Relaxed structures from a DFT study of an adlayer of Cp on Ir(111)

They can include metastable forms and reference structures, such as a clean host or a free molecule. Learned potentials proposed many of the starting structures, and made any amorphous part.

A slab (C5H5Ir96), relaxed in rev-vdW-DF2 with the first 64 atoms held:
106
Lattice="10.9144 0 0 -5.4572 9.4522 0 0 0 27.5" pbc="T T F"
Ir 1.364 0.788 6
Ir 4.093 0.788 6
Ir 6.822 0.788 6
Ir 9.55 0.788 6
Ir 0 3.151 6
Ir 2.729 3.151 6
Ir 5.457 3.151 6
Ir 8.186 3.151 6
Ir -1.364 5.514 6
Ir 1.364 5.514 6
Ir 4.093 5.514 6
Ir 6.822 5.514 6
Ir -2.729 7.877 6
Ir 0 7.877 6
Ir 2.729 7.877 6
Ir 5.457 7.877 6
Ir 0 0 8.228
Ir 2.729 0 8.228
Ir 5.457 0 8.228
Ir 8.186 0 8.228
Ir -1.364 2.363 8.228
Ir 1.364 2.363 8.228
Ir 4.093 2.363 8.228
Ir 6.822 2.363 8.228
Ir -2.729 4.726 8.228
Ir 0 4.726 8.228
Ir 2.729 4.726 8.228
Ir 5.457 4.726 8.228
Ir -4.093 7.089 8.228
Ir -1.364 7.089 8.228
Ir 1.364 7.089 8.228
Ir 4.093 7.089 8.228
Ir 0 1.575 10.456
Ir 2.729 1.575 10.456
Ir 5.457 1.575 10.456
Ir 8.186 1.575 10.456
Ir -1.364 3.938 10.456
Ir 1.364 3.938 10.456
Ir 4.093 3.938 10.456
Ir 6.822 3.938 10.456
Ir -2.729 6.301 10.456
Ir 0 6.301 10.456
Ir 2.729 6.301 10.456
Ir 5.457 6.301 10.456
Ir -4.093 8.665 10.456
Ir -1.364 8.665 10.456
Ir 1.364 8.665 10.456
Ir 4.093 8.665 10.456
Ir 1.364 0.788 12.684
Ir 4.093 0.788 12.684
Ir 6.822 0.788 12.684
Ir 9.55 0.788 12.684
Ir 0 3.151 12.684
Ir 2.729 3.151 12.684
Ir 5.457 3.151 12.684
Ir 8.186 3.151 12.684
Ir -1.364 5.514 12.684
Ir 1.364 5.514 12.684
Ir 4.093 5.514 12.684
Ir 6.822 5.514 12.684
Ir -2.729 7.877 12.684
Ir 0 7.877 12.684
Ir 2.729 7.877 12.684
Ir 5.457 7.877 12.684
Ir 0.006 0.012 14.892
Ir 2.733 0 14.902
Ir -1.35 2.377 14.91
Ir 1.372 2.385 14.921
Ir 4.092 2.365 14.893
Ir 6.831 2.363 14.894
Ir -2.707 4.722 14.908
Ir 0.007 4.726 14.926
Ir 2.712 4.715 14.913
Ir 5.46 4.722 14.901
Ir -4.078 7.082 14.897
Ir -1.342 7.076 14.918
Ir 1.354 7.069 14.915
Ir 4.085 7.079 14.897
Ir 0.006 9.442 14.893
Ir 2.732 9.45 14.897
Ir 0.013 1.529 17.059
Ir 2.761 1.554 17.079
Ir 5.474 1.57 17.079
Ir 8.189 1.559 17.078
Ir -1.386 3.917 17.148
Ir 4.131 3.923 17.075
Ir 6.82 3.925 17.077
Ir -2.756 6.318 17.06
Ir 2.779 6.316 17.052
Ir 5.469 6.298 17.077
Ir -4.088 8.657 17.078
Ir -1.354 8.683 17.077
Ir 1.379 8.682 17.072
Ir 4.108 8.658 17.078
Ir 1.402 3.908 17.265
Ir 0.001 6.327 17.263
C -0.872 4.215 19.194
C 0.505 3.641 19.273
C 1.471 4.702 19.314
C -0.676 5.695 19.272
C 0.729 5.995 19.31
H 0.686 2.64 19.668
H -1.447 6.355 19.674
H 1.152 6.9 19.746
H -1.649 3.769 19.827
H 2.465 4.612 19.753

A slab (C5H5Ir96), relaxed in rev-vdW-DF2 with the first 64 atoms held:
106
Lattice="10.9144 0 0 -5.4572 9.4522 0 0 0 27.5" pbc="T T F"
Ir 1.364 0.788 6
Ir 4.093 0.788 6
Ir 6.822 0.788 6
Ir 9.55 0.788 6
Ir 0 3.151 6
Ir 2.729 3.151 6
Ir 5.457 3.151 6
Ir 8.186 3.151 6
Ir -1.364 5.514 6
Ir 1.364 5.514 6
Ir 4.093 5.514 6
Ir 6.822 5.514 6
Ir -2.729 7.877 6
Ir 0 7.877 6
Ir 2.729 7.877 6
Ir 5.457 7.877 6
Ir 0 0 8.228
Ir 2.729 0 8.228
Ir 5.457 0 8.228
Ir 8.186 0 8.228
Ir -1.364 2.363 8.228
Ir 1.364 2.363 8.228
Ir 4.093 2.363 8.228
Ir 6.822 2.363 8.228
Ir -2.729 4.726 8.228
Ir 0 4.726 8.228
Ir 2.729 4.726 8.228
Ir 5.457 4.726 8.228
Ir -4.093 7.089 8.228
Ir -1.364 7.089 8.228
Ir 1.364 7.089 8.228
Ir 4.093 7.089 8.228
Ir 0 1.575 10.456
Ir 2.729 1.575 10.456
Ir 5.457 1.575 10.456
Ir 8.186 1.575 10.456
Ir -1.364 3.938 10.456
Ir 1.364 3.938 10.456
Ir 4.093 3.938 10.456
Ir 6.822 3.938 10.456
Ir -2.729 6.301 10.456
Ir 0 6.301 10.456
Ir 2.729 6.301 10.456
Ir 5.457 6.301 10.456
Ir -4.093 8.665 10.456
Ir -1.364 8.665 10.456
Ir 1.364 8.665 10.456
Ir 4.093 8.665 10.456
Ir 1.364 0.788 12.684
Ir 4.093 0.788 12.684
Ir 6.822 0.788 12.684
Ir 9.55 0.788 12.684
Ir 0 3.151 12.684
Ir 2.729 3.151 12.684
Ir 5.457 3.151 12.684
Ir 8.186 3.151 12.684
Ir -1.364 5.514 12.684
Ir 1.364 5.514 12.684
Ir 4.093 5.514 12.684
Ir 6.822 5.514 12.684
Ir -2.729 7.877 12.684
Ir 0 7.877 12.684
Ir 2.729 7.877 12.684
Ir 5.457 7.877 12.684
Ir 2.749 0.007 14.917
Ir 5.45 0.004 14.926
Ir 8.184 -0.001 14.892
Ir 4.096 2.341 14.918
Ir 6.801 2.343 14.934
Ir -1.363 2.363 14.894
Ir 1.377 2.356 14.905
Ir -2.723 4.723 14.893
Ir 0.001 4.724 14.894
Ir 2.736 4.717 14.896
Ir 5.464 4.712 14.893
Ir -4.077 7.09 14.893
Ir -1.357 7.117 14.933
Ir 1.364 7.091 14.892
Ir 4.1 7.085 14.891
Ir -5.446 9.45 14.896
Ir 0.004 1.566 17.073
Ir 2.715 1.583 17.138
Ir 8.232 1.569 17.072
Ir -1.349 3.929 17.077
Ir 1.375 3.94 17.073
Ir 6.846 3.948 17.079
Ir 4.103 3.974 17.063
Ir -2.724 6.275 17.078
Ir 0.028 6.264 17.071
Ir 2.746 6.289 17.077
Ir 5.477 6.29 17.078
Ir -4.119 8.637 17.063
Ir 1.431 8.626 17.06
Ir 4.112 8.655 17.077
Ir 5.51 1.588 17.263
Ir -1.349 8.612 17.263
C 3.23 1.285 19.189
C 5.57 0.795 19.306
C 4.605 1.858 19.269
C -0.631 8.956 19.306
C -2.035 9.259 19.269
H 4.79 2.858 19.664
H -2.808 8.599 19.664
H 6.561 0.886 19.752
H 2.446 1.736 19.808
H -0.213 8.054 19.752

A slab (C5H5Ir96), relaxed in rev-vdW-DF2 with the first 64 atoms held:
106
Lattice="10.9144 0 0 -5.4572 9.4522 0 0 0 27.5" pbc="T T F"
Ir 1.364 0.788 6
Ir 4.093 0.788 6
Ir 6.822 0.788 6
Ir 9.55 0.788 6
Ir 0 3.151 6
Ir 2.729 3.151 6
Ir 5.457 3.151 6
Ir 8.186 3.151 6
Ir -1.364 5.514 6
Ir 1.364 5.514 6
Ir 4.093 5.514 6
Ir 6.822 5.514 6
Ir -2.729 7.877 6
Ir 0 7.877 6
Ir 2.729 7.877 6
Ir 5.457 7.877 6
Ir 0 0 8.228
Ir 2.729 0 8.228
Ir 5.457 0 8.228
Ir 8.186 0 8.228
Ir -1.364 2.363 8.228
Ir 1.364 2.363 8.228
Ir 4.093 2.363 8.228
Ir 6.822 2.363 8.228
Ir -2.729 4.726 8.228
Ir 0 4.726 8.228
Ir 2.729 4.726 8.228
Ir 5.457 4.726 8.228
Ir -4.093 7.089 8.228
Ir -1.364 7.089 8.228
Ir 1.364 7.089 8.228
Ir 4.093 7.089 8.228
Ir 0 1.575 10.456
Ir 2.729 1.575 10.456
Ir 5.457 1.575 10.456
Ir 8.186 1.575 10.456
Ir -1.364 3.938 10.456
Ir 1.364 3.938 10.456
Ir 4.093 3.938 10.456
Ir 6.822 3.938 10.456
Ir -2.729 6.301 10.456
Ir 0 6.301 10.456
Ir 2.729 6.301 10.456
Ir 5.457 6.301 10.456
Ir -4.093 8.665 10.456
Ir -1.364 8.665 10.456
Ir 1.364 8.665 10.456
Ir 4.093 8.665 10.456
Ir 1.364 0.788 12.684
Ir 4.093 0.788 12.684
Ir 6.822 0.788 12.684
Ir 9.55 0.788 12.684
Ir 0 3.151 12.684
Ir 2.729 3.151 12.684
Ir 5.457 3.151 12.684
Ir 8.186 3.151 12.684
Ir -1.364 5.514 12.684
Ir 1.364 5.514 12.684
Ir 4.093 5.514 12.684
Ir 6.822 5.514 12.684
Ir -2.729 7.877 12.684
Ir 0 7.877 12.684
Ir 2.729 7.877 12.684
Ir 5.457 7.877 12.684
Ir -1.358 2.356 14.891
Ir 1.37 2.358 14.902
Ir 4.086 2.36 14.893
Ir 6.816 2.359 14.889
Ir -2.725 4.726 14.895
Ir 0.015 4.731 14.897
Ir 2.743 4.746 14.912
Ir 5.458 4.727 14.893
Ir -4.095 7.093 14.909
Ir -1.357 7.086 14.902
Ir 1.396 7.084 14.913
Ir 4.105 7.097 14.924
Ir -2.748 9.43 14.914
Ir -0.002 9.441 14.904
Ir 2.742 9.444 14.911
Ir 5.462 9.436 14.927
Ir 0.025 1.625 17.069
Ir 2.727 1.559 17.08
Ir 5.451 1.569 17.076
Ir 8.171 1.613 17.064
Ir -1.347 3.938 17.075
Ir 1.38 3.949 17.085
Ir 4.099 3.891 17.069
Ir 6.839 3.912 17.069
Ir 5.511 6.24 17.079
Ir -2.673 6.278 17.075
Ir 0.029 6.292 17.087
Ir -1.371 8.652 17.084
Ir 1.321 8.678 17.063
Ir 2.788 6.277 17.234
Ir -4.101 8.618 17.211
Ir 4.03 8.761 17.198
C 5.253 6.596 19.124
C 3.747 6.739 19.188
C 5.89 7.965 19.178
C 3.516 8.197 19.274
C 4.76 8.908 19.274
H 10.334 0.48 19.63
H 2.579 8.622 19.639
H 5.714 5.802 19.721
H -4.149 8.103 19.825
H 3.198 6.078 19.872

A slab (C10H10Ir96), relaxed in rev-vdW-DF2 with the first 64 atoms held:
116
Lattice="10.9144 0 0 -5.4572 9.4522 0 0 0 27.5" pbc="T T F"
Ir 1.364 0.788 6
Ir 4.093 0.788 6
Ir 6.822 0.788 6
Ir 9.55 0.788 6
Ir 0 3.151 6
Ir 2.729 3.151 6
Ir 5.457 3.151 6
Ir 8.186 3.151 6
Ir -1.364 5.514 6
Ir 1.364 5.514 6
Ir 4.093 5.514 6
Ir 6.822 5.514 6
Ir -2.729 7.877 6
Ir 0 7.877 6
Ir 2.729 7.877 6
Ir 5.457 7.877 6
Ir 0 0 8.228
Ir 2.729 0 8.228
Ir 5.457 0 8.228
Ir 8.186 0 8.228
Ir -1.364 2.363 8.228
Ir 1.364 2.363 8.228
Ir 4.093 2.363 8.228
Ir 6.822 2.363 8.228
Ir -2.729 4.726 8.228
Ir 0 4.726 8.228
Ir 2.729 4.726 8.228
Ir 5.457 4.726 8.228
Ir -4.093 7.089 8.228
Ir -1.364 7.089 8.228
Ir 1.364 7.089 8.228
Ir 4.093 7.089 8.228
Ir 0 1.575 10.456
Ir 2.729 1.575 10.456
Ir 5.457 1.575 10.456
Ir 8.186 1.575 10.456
Ir -1.364 3.938 10.456
Ir 1.364 3.938 10.456
Ir 4.093 3.938 10.456
Ir 6.822 3.938 10.456
Ir -2.729 6.301 10.456
Ir 0 6.301 10.456
Ir 2.729 6.301 10.456
Ir 5.457 6.301 10.456
Ir -4.093 8.665 10.456
Ir -1.364 8.665 10.456
Ir 1.364 8.665 10.456
Ir 4.093 8.665 10.456
Ir 1.364 0.788 12.684
Ir 4.093 0.788 12.684
Ir 6.822 0.788 12.684
Ir 9.55 0.788 12.684
Ir 0 3.151 12.684
Ir 2.729 3.151 12.684
Ir 5.457 3.151 12.684
Ir 8.186 3.151 12.684
Ir -1.364 5.514 12.684
Ir 1.364 5.514 12.684
Ir 4.093 5.514 12.684
Ir 6.822 5.514 12.684
Ir -2.729 7.877 12.684
Ir 0 7.877 12.684
Ir 2.729 7.877 12.684
Ir 5.457 7.877 12.684
Ir 0.002 0 14.881
Ir 5.47 0.002 14.897
Ir 8.192 0.015 14.915
Ir 1.373 2.39 14.928
Ir 4.104 2.363 14.895
Ir 6.828 2.36 14.913
Ir 9.542 2.356 14.903
Ir 0.009 4.725 14.915
Ir 2.726 4.726 14.907
Ir 5.473 4.712 14.912
Ir 8.182 4.708 14.905
Ir -4.087 7.081 14.885
Ir -1.333 7.07 14.927
Ir 1.371 7.076 14.908
Ir 4.087 7.078 14.901
Ir -2.723 9.45 14.888
Ir -1.366 3.923 17.029
Ir 4.107 3.929 17.04
Ir 1.373 8.662 17.037
Ir 0.026 1.533 17.059
Ir 2.734 1.539 17.07
Ir 5.433 1.548 17.145
Ir -2.745 6.32 17.058
Ir 2.76 6.306 17.121
Ir 5.475 6.316 17.067
Ir 4.128 8.645 17.067
Ir -4.089 8.656 17.073
Ir -1.377 8.666 17.069
Ir 8.225 1.535 17.283
Ir 1.381 3.887 17.27
Ir 6.819 3.96 17.28
Ir -0.033 6.323 17.28
C 5.945 1.844 19.188
C 2.272 6.008 19.178
C 7.325 1.271 19.27
C 8.293 2.334 19.313
C 6.143 3.327 19.268
C 7.55 3.627 19.309
C 0.668 4.229 19.301
C 2.075 4.529 19.257
C -0.073 5.523 19.307
C 0.896 6.584 19.263
H 7.511 0.277 19.681
H 2.838 3.865 19.665
H 5.381 3.987 19.686
H 0.711 7.579 19.67
H 5.17 1.399 19.826
H 9.275 2.232 19.776
H 0.264 3.329 19.764
H 7.957 4.529 19.768
H -1.051 5.628 19.777
H 3.056 6.456 19.802

A slab (C10H10Ir96), relaxed in rev-vdW-DF2 with the first 64 atoms held:
116
Lattice="10.9144 0 0 -5.4572 9.4522 0 0 0 27.5" pbc="T T F"
Ir 1.364 0.788 6
Ir 4.093 0.788 6
Ir 6.822 0.788 6
Ir 9.55 0.788 6
Ir 0 3.151 6
Ir 2.729 3.151 6
Ir 5.457 3.151 6
Ir 8.186 3.151 6
Ir -1.364 5.514 6
Ir 1.364 5.514 6
Ir 4.093 5.514 6
Ir 6.822 5.514 6
Ir -2.729 7.877 6
Ir 0 7.877 6
Ir 2.729 7.877 6
Ir 5.457 7.877 6
Ir 0 0 8.228
Ir 2.729 0 8.228
Ir 5.457 0 8.228
Ir 8.186 0 8.228
Ir -1.364 2.363 8.228
Ir 1.364 2.363 8.228
Ir 4.093 2.363 8.228
Ir 6.822 2.363 8.228
Ir -2.729 4.726 8.228
Ir 0 4.726 8.228
Ir 2.729 4.726 8.228
Ir 5.457 4.726 8.228
Ir -4.093 7.089 8.228
Ir -1.364 7.089 8.228
Ir 1.364 7.089 8.228
Ir 4.093 7.089 8.228
Ir 0 1.575 10.456
Ir 2.729 1.575 10.456
Ir 5.457 1.575 10.456
Ir 8.186 1.575 10.456
Ir -1.364 3.938 10.456
Ir 1.364 3.938 10.456
Ir 4.093 3.938 10.456
Ir 6.822 3.938 10.456
Ir -2.729 6.301 10.456
Ir 0 6.301 10.456
Ir 2.729 6.301 10.456
Ir 5.457 6.301 10.456
Ir -4.093 8.665 10.456
Ir -1.364 8.665 10.456
Ir 1.364 8.665 10.456
Ir 4.093 8.665 10.456
Ir 1.364 0.788 12.684
Ir 4.093 0.788 12.684
Ir 6.822 0.788 12.684
Ir 9.55 0.788 12.684
Ir 0 3.151 12.684
Ir 2.729 3.151 12.684
Ir 5.457 3.151 12.684
Ir 8.186 3.151 12.684
Ir -1.364 5.514 12.684
Ir 1.364 5.514 12.684
Ir 4.093 5.514 12.684
Ir 6.822 5.514 12.684
Ir -2.729 7.877 12.684
Ir 0 7.877 12.684
Ir 2.729 7.877 12.684
Ir 5.457 7.877 12.684
Ir 5.468 0.009 14.885
Ir 8.209 0.005 14.915
Ir 1.349 2.346 14.923
Ir 9.548 2.346 14.904
Ir 4.103 2.38 14.896
Ir 6.836 2.374 14.92
Ir 0.003 4.711 14.887
Ir 2.751 4.724 14.897
Ir 5.462 4.725 14.918
Ir 8.168 4.709 14.907
Ir -1.369 7.078 14.884
Ir 1.389 7.087 14.886
Ir 6.805 7.074 14.905
Ir -2.734 9.45 14.887
Ir 5.452 9.451 14.921
Ir 4.119 7.106 14.959
Ir 5.46 1.521 17.047
Ir -1.329 3.969 17.049
Ir -2.676 6.311 17.041
Ir 2.765 1.555 17.062
Ir 8.191 1.564 17.112
Ir 1.373 3.95 17.066
Ir 4.065 3.919 17.129
Ir 0.016 6.293 17.069
Ir 2.691 6.304 17.059
Ir -4.024 8.649 17.051
Ir 1.334 8.635 17.055
Ir -1.345 8.656 17.07
Ir 6.85 3.907 17.237
Ir 0.056 1.597 17.263
Ir 5.479 6.285 17.262
Ir 4.105 8.643 17.28
C 8.685 1.343 19.172
C 5.914 3.566 19.237
C 4.566 4.194 19.177
C 0.114 0.859 19.306
C -0.853 1.92 19.251
C 6.929 4.581 19.299
C 4.822 5.664 19.264
C 6.242 5.9 19.304
C 4.825 9.023 19.313
C 3.421 9.319 19.27
H 6.039 2.542 19.593
H -0.668 2.924 19.635
H 4.07 6.335 19.68
H 6.725 6.776 19.739
H 2.646 8.667 19.676
H 1.102 0.951 19.758
H 7.916 1.792 19.812
H 3.777 3.773 19.811
H 7.914 4.452 19.751
H 5.239 8.147 19.805

A slab (C10H10Ir96), relaxed in rev-vdW-DF2 with the first 64 atoms held:
116
Lattice="10.9144 0 0 -5.4572 9.4522 0 0 0 27.5" pbc="T T F"
Ir 1.364 0.788 6
Ir 4.093 0.788 6
Ir 6.822 0.788 6
Ir 9.55 0.788 6
Ir 0 3.151 6
Ir 2.729 3.151 6
Ir 5.457 3.151 6
Ir 8.186 3.151 6
Ir -1.364 5.514 6
Ir 1.364 5.514 6
Ir 4.093 5.514 6
Ir 6.822 5.514 6
Ir -2.729 7.877 6
Ir 0 7.877 6
Ir 2.729 7.877 6
Ir 5.457 7.877 6
Ir 0 0 8.228
Ir 2.729 0 8.228
Ir 5.457 0 8.228
Ir 8.186 0 8.228
Ir -1.364 2.363 8.228
Ir 1.364 2.363 8.228
Ir 4.093 2.363 8.228
Ir 6.822 2.363 8.228
Ir -2.729 4.726 8.228
Ir 0 4.726 8.228
Ir 2.729 4.726 8.228
Ir 5.457 4.726 8.228
Ir -4.093 7.089 8.228
Ir -1.364 7.089 8.228
Ir 1.364 7.089 8.228
Ir 4.093 7.089 8.228
Ir 0 1.575 10.456
Ir 2.729 1.575 10.456
Ir 5.457 1.575 10.456
Ir 8.186 1.575 10.456
Ir -1.364 3.938 10.456
Ir 1.364 3.938 10.456
Ir 4.093 3.938 10.456
Ir 6.822 3.938 10.456
Ir -2.729 6.301 10.456
Ir 0 6.301 10.456
Ir 2.729 6.301 10.456
Ir 5.457 6.301 10.456
Ir -4.093 8.665 10.456
Ir -1.364 8.665 10.456
Ir 1.364 8.665 10.456
Ir 4.093 8.665 10.456
Ir 1.364 0.788 12.684
Ir 4.093 0.788 12.684
Ir 6.822 0.788 12.684
Ir 9.55 0.788 12.684
Ir 0 3.151 12.684
Ir 2.729 3.151 12.684
Ir 5.457 3.151 12.684
Ir 8.186 3.151 12.684
Ir -1.364 5.514 12.684
Ir 1.364 5.514 12.684
Ir 4.093 5.514 12.684
Ir 6.822 5.514 12.684
Ir -2.729 7.877 12.684
Ir 0 7.877 12.684
Ir 2.729 7.877 12.684
Ir 5.457 7.877 12.684
Ir 2.734 0 14.888
Ir 5.465 0.012 14.904
Ir 8.183 0.013 14.906
Ir 9.542 2.349 14.91
Ir 1.371 2.392 14.93
Ir 4.105 2.353 14.908
Ir 6.823 2.357 14.913
Ir 0.01 4.728 14.914
Ir 2.725 4.726 14.907
Ir 5.461 4.71 14.898
Ir 8.189 4.711 14.896
Ir -4.09 7.084 14.884
Ir -1.334 7.073 14.927
Ir 1.37 7.08 14.91
Ir 4.086 7.079 14.9
Ir 5.455 9.449 14.881
Ir -1.373 3.923 17.031
Ir 4.105 3.931 17.041
Ir 1.37 8.66 17.03
Ir 0.021 1.533 17.062
Ir 2.722 1.536 17.073
Ir 6.826 3.966 17.148
Ir -2.751 6.309 17.061
Ir 2.758 6.308 17.122
Ir 5.47 6.305 17.064
Ir 4.124 8.643 17.063
Ir -4.095 8.652 17.072
Ir -1.389 8.661 17.064
Ir 8.231 1.549 17.281
Ir 5.429 1.56 17.284
Ir 1.374 3.891 17.269
Ir -0.041 6.32 17.28
C 6.835 3.361 19.19
C 2.256 6.012 19.177
C 6.081 1.083 19.311
C 7.572 1.076 19.312
C 8.016 2.445 19.27
C 5.647 2.454 19.273
C 0.66 4.225 19.303
C 2.064 4.534 19.26
C -0.089 5.514 19.307
C 0.876 6.58 19.262
H 4.703 2.79 19.703
H 8.965 2.776 19.692
H 2.83 3.878 19.673
H 0.691 7.571 19.678
H 5.498 0.28 19.766
H 8.145 0.262 19.759
H 0.261 3.32 19.762
H 6.838 4.249 19.835
H -1.075 5.606 19.766
H 3.035 6.462 19.805

A slab (C10H10Ir96), relaxed in rev-vdW-DF2 with the first 64 atoms held:
116
Lattice="10.9144 0 0 -5.4572 9.4522 0 0 0 27.5" pbc="T T F"
Ir 1.364 0.788 6
Ir 4.093 0.788 6
Ir 6.822 0.788 6
Ir 9.55 0.788 6
Ir 0 3.151 6
Ir 2.729 3.151 6
Ir 5.457 3.151 6
Ir 8.186 3.151 6
Ir -1.364 5.514 6
Ir 1.364 5.514 6
Ir 4.093 5.514 6
Ir 6.822 5.514 6
Ir -2.729 7.877 6
Ir 0 7.877 6
Ir 2.729 7.877 6
Ir 5.457 7.877 6
Ir 0 0 8.228
Ir 2.729 0 8.228
Ir 5.457 0 8.228
Ir 8.186 0 8.228
Ir -1.364 2.363 8.228
Ir 1.364 2.363 8.228
Ir 4.093 2.363 8.228
Ir 6.822 2.363 8.228
Ir -2.729 4.726 8.228
Ir 0 4.726 8.228
Ir 2.729 4.726 8.228
Ir 5.457 4.726 8.228
Ir -4.093 7.089 8.228
Ir -1.364 7.089 8.228
Ir 1.364 7.089 8.228
Ir 4.093 7.089 8.228
Ir 0 1.575 10.456
Ir 2.729 1.575 10.456
Ir 5.457 1.575 10.456
Ir 8.186 1.575 10.456
Ir -1.364 3.938 10.456
Ir 1.364 3.938 10.456
Ir 4.093 3.938 10.456
Ir 6.822 3.938 10.456
Ir -2.729 6.301 10.456
Ir 0 6.301 10.456
Ir 2.729 6.301 10.456
Ir 5.457 6.301 10.456
Ir -4.093 8.665 10.456
Ir -1.364 8.665 10.456
Ir 1.364 8.665 10.456
Ir 4.093 8.665 10.456
Ir 1.364 0.788 12.684
Ir 4.093 0.788 12.684
Ir 6.822 0.788 12.684
Ir 9.55 0.788 12.684
Ir 0 3.151 12.684
Ir 2.729 3.151 12.684
Ir 5.457 3.151 12.684
Ir 8.186 3.151 12.684
Ir -1.364 5.514 12.684
Ir 1.364 5.514 12.684
Ir 4.093 5.514 12.684
Ir 6.822 5.514 12.684
Ir -2.729 7.877 12.684
Ir 0 7.877 12.684
Ir 2.729 7.877 12.684
Ir 5.457 7.877 12.684
Ir 2.739 0 14.911
Ir 5.456 0.001 14.915
Ir 6.798 2.345 14.93
Ir -1.36 2.355 14.884
Ir 1.378 2.354 14.899
Ir 4.098 2.352 14.908
Ir -2.725 4.726 14.884
Ir 0.006 4.725 14.884
Ir 2.746 4.732 14.901
Ir 5.469 4.738 14.912
Ir -1.359 7.117 14.928
Ir 1.379 7.091 14.895
Ir 4.102 7.087 14.912
Ir 6.816 7.08 14.902
Ir 2.744 9.441 14.907
Ir 5.452 9.432 14.908
Ir 4.105 3.937 17.037
Ir 1.394 8.647 17.035
Ir -4.082 8.654 17.031
Ir 0.009 1.589 17.059
Ir 2.712 1.584 17.133
Ir 8.228 1.595 17.064
Ir -1.343 3.929 17.072
Ir 1.368 3.931 17.065
Ir 6.871 3.929 17.072
Ir -2.695 6.264 17.067
Ir 0.015 6.259 17.061
Ir 2.712 6.276 17.151
Ir 5.504 1.59 17.265
Ir 5.505 6.262 17.284
Ir -1.349 8.612 17.266
Ir 4.103 8.688 17.28
C 3.229 1.271 19.182
C 3.235 6.584 19.192
C 5.578 0.797 19.296
C 4.602 1.852 19.26
C 4.612 6.008 19.274
C 5.585 7.066 19.314
C 3.439 8.067 19.272
C 4.849 8.363 19.308
C -0.613 8.951 19.295
C -2.022 9.245 19.258
H 4.78 2.844 19.675
H 4.793 5.021 19.698
H -0.195 8.05 19.747
H -2.78 8.582 19.676
H 2.682 8.723 19.702
H 6.561 0.909 19.757
H 2.45 1.717 19.813
H 2.464 6.144 19.837
H 6.57 6.96 19.771
H 5.271 9.266 19.753

A slab (C15H15Ir96), relaxed in rev-vdW-DF2 with the first 64 atoms held:
126
Lattice="10.9144 0 0 -5.4572 9.4522 0 0 0 27.5" pbc="T T F"
Ir 1.364 0.788 6
Ir 4.093 0.788 6
Ir 6.822 0.788 6
Ir 9.55 0.788 6
Ir 0 3.151 6
Ir 2.729 3.151 6
Ir 5.457 3.151 6
Ir 8.186 3.151 6
Ir -1.364 5.514 6
Ir 1.364 5.514 6
Ir 4.093 5.514 6
Ir 6.822 5.514 6
Ir -2.729 7.877 6
Ir 0 7.877 6
Ir 2.729 7.877 6
Ir 5.457 7.877 6
Ir 0 0 8.228
Ir 2.729 0 8.228
Ir 5.457 0 8.228
Ir 8.186 0 8.228
Ir -1.364 2.363 8.228
Ir 1.364 2.363 8.228
Ir 4.093 2.363 8.228
Ir 6.822 2.363 8.228
Ir -2.729 4.726 8.228
Ir 0 4.726 8.228
Ir 2.729 4.726 8.228
Ir 5.457 4.726 8.228
Ir -4.093 7.089 8.228
Ir -1.364 7.089 8.228
Ir 1.364 7.089 8.228
Ir 4.093 7.089 8.228
Ir 0 1.575 10.456
Ir 2.729 1.575 10.456
Ir 5.457 1.575 10.456
Ir 8.186 1.575 10.456
Ir -1.364 3.938 10.456
Ir 1.364 3.938 10.456
Ir 4.093 3.938 10.456
Ir 6.822 3.938 10.456
Ir -2.729 6.301 10.456
Ir 0 6.301 10.456
Ir 2.729 6.301 10.456
Ir 5.457 6.301 10.456
Ir -4.093 8.665 10.456
Ir -1.364 8.665 10.456
Ir 1.364 8.665 10.456
Ir 4.093 8.665 10.456
Ir 1.364 0.788 12.684
Ir 4.093 0.788 12.684
Ir 6.822 0.788 12.684
Ir 9.55 0.788 12.684
Ir 0 3.151 12.684
Ir 2.729 3.151 12.684
Ir 5.457 3.151 12.684
Ir 8.186 3.151 12.684
Ir -1.364 5.514 12.684
Ir 1.364 5.514 12.684
Ir 4.093 5.514 12.684
Ir 6.822 5.514 12.684
Ir -2.729 7.877 12.684
Ir 0 7.877 12.684
Ir 2.729 7.877 12.684
Ir 5.457 7.877 12.684
Ir 5.475 0.006 14.898
Ir 1.37 2.39 14.915
Ir 4.117 2.354 14.89
Ir 6.832 2.353 14.906
Ir 9.54 2.353 14.908
Ir -2.732 4.735 14.909
Ir 0.001 4.734 14.909
Ir 2.722 4.731 14.898
Ir 5.472 4.71 14.889
Ir -4.097 7.096 14.904
Ir -1.361 7.068 14.939
Ir 1.365 7.079 14.908
Ir 4.094 7.088 14.915
Ir -2.731 9.441 14.892
Ir 5.455 9.441 14.902
Ir 2.75 9.451 14.925
Ir 0.003 1.598 17.04
Ir 2.753 1.582 17.043
Ir -1.375 3.933 17.033
Ir 4.095 3.917 17.022
Ir -1.334 8.683 17.038
Ir 1.382 8.651 17.03
Ir 6.828 3.925 17.122
Ir 5.432 6.247 17.054
Ir 2.72 6.292 17.108
Ir -2.795 6.304 17.201
Ir 4.159 8.604 17.19
Ir -4.026 8.759 17.191
Ir 8.238 1.538 17.284
Ir 5.442 1.558 17.28
Ir 1.371 3.896 17.283
Ir -0.051 6.318 17.29
C 5.683 6.635 19.09
C 6.831 3.353 19.175
C 2.24 6.009 19.169
C -3.717 6.771 19.163
C 5.044 8.015 19.157
C 6.087 1.074 19.306
C 7.578 1.074 19.311
C 5.645 2.443 19.262
C 8.015 2.444 19.268
C 0.647 4.222 19.308
C 2.051 4.529 19.261
C -0.103 5.511 19.312
C 0.861 6.578 19.263
C -3.488 8.23 19.255
C -4.728 8.946 19.261
H 0.622 0.521 19.615
H -2.546 8.657 19.608
H 4.699 2.779 19.689
H 8.96 2.785 19.694
H 2.82 3.879 19.679
H 5.228 5.852 19.71
H 0.682 7.568 19.685
H 5.511 0.268 19.765
H 8.146 0.264 19.77
H 0.242 3.321 19.773
H 6.828 4.233 19.83
H -1.084 5.597 19.782
H 3.01 6.453 19.812
H -3.19 6.134 19.891
H 4.21 8.151 19.863
